Relaxed crystal structures

ZrNbCAs (P-3m1), relaxed in r2SCAN:
{"group": "P-3m1", "cell": {"a": 3.396, "c": 12.281}, "sites": [["C", "1a", 0, 0, 0], ["C", "1b", 0, 0, 0.5], ["Zr", "2d", "1/3", "2/3", 0.1028], ["Nb", "2d", "1/3", "2/3", 0.4091], ["As", "2d", "1/3", "2/3", 0.7378]]}

HfTaCAs (P-3m1), relaxed in r2SCAN:
{"group": "P-3m1", "cell": {"a": 3.368, "c": 12.135}, "sites": [["C", "1a", 0, 0, 0], ["C", "1b", 0, 0, 0.5], ["Hf", "2d", "1/3", "2/3", 0.1015], ["Ta", "2d", "1/3", "2/3", 0.4083], ["As", "2d", "1/3", "2/3", 0.7399]]}

TiTaCAs (P-3m1), relaxed in r2SCAN:
{"group": "P-3m1", "cell": {"a": 3.278, "c": 11.803}, "sites": [["C", "1a", 0, 0, 0], ["C", "1b", 0, 0, 0.5], ["Ti", "2d", "1/3", "2/3", 0.0941], ["Ta", "2d", "1/3", "2/3", 0.4029], ["As", "2d", "1/3", "2/3", 0.7531]]}

Hf2AsN (P63/mmc), relaxed in r2SCAN:
{"group": "P6_3/mmc", "cell": {"a": 3.411, "c": 12.103}, "sites": [["Hf", "4f", "1/3", "2/3", 0.5977], ["N", "2a", 0, 0, 0], ["As", "2c", "1/3", "2/3", 0.25]]}

ZrTaCAs (P-3m1), relaxed in r2SCAN:
{"group": "P-3m1", "cell": {"a": 3.39, "c": 12.237}, "sites": [["C", "1a", 0, 0, 0], ["C", "1b", 0, 0, 0.5], ["Zr", "2d", "1/3", "2/3", 0.1029], ["Ta", "2d", "1/3", "2/3", 0.4093], ["As", "2d", "1/3", "2/3", 0.7368]]}

HfNbCAs (P-3m1), relaxed in r2SCAN:
{"group": "P-3m1", "cell": {"a": 3.373, "c": 12.186}, "sites": [["C", "1a", 0, 0, 0], ["C", "1b", 0, 0, 0.5], ["Hf", "2d", "1/3", "2/3", 0.1015], ["Nb", "2d", "1/3", "2/3", 0.4081], ["As", "2d", "1/3", "2/3", 0.741]]}

HfTaCAs (P-6m2), relaxed in r2SCAN:
{"group": "P-6m2", "cell": {"a": 3.369, "c": 12.094}, "sites": [["As", "1c", "1/3", "2/3", 0], ["Hf", "2i", "2/3", "1/3", 0.1551], ["C", "2g", 0, 0, 0.2562], ["Ta", "2h", "1/3", "2/3", 0.351], ["As", "1f", "2/3", "1/3", 0.5]]}
